Relaxed crystal structures

ScNb3C4 (C2/m), relaxed in r2SCAN:
{"group": "C2/m", "cell": {"a": 10.583, "b": 3.187, "c": 5.514, "beta": 100.21}, "sites": [["Sc", "2a", 0, 0, 0], ["Nb", "2d", 0, 0.5, 0.5], ["Nb", "4i", 0.7469, 0, 0.2481], ["C", "4i", 0.1263, 0, 0.3799], ["C", "4i", 0.3708, 0, 0.1297]]}

Hf2Zr2C3O (R-3m), relaxed in r2SCAN:
{"group": "R-3m", "cell": {"a": 3.294, "c": 32.158}, "sites": [["Hf", "6c", 0, 0, 0.3737], ["Zr", "6c", 0, 0, 0.1215], ["C", "3a", 0, 0, 0], ["C", "6c", 0, 0, 0.249], ["O", "3b", 0, 0, 0.5]]}

Hf2Zr2C3O (C2/m), relaxed in r2SCAN:
{"group": "C2/m", "cell": {"a": 10.904, "b": 3.284, "c": 5.699, "beta": 99.76}, "sites": [["O", "2a", 0, 0, 0], ["C", "2d", 0, 0.5, 0.5], ["C", "4i", 0.7499, 0, 0.2503], ["Hf", "4i", 0.126, 0, 0.3831], ["Zr", "4i", 0.369, 0, 0.1307]]}
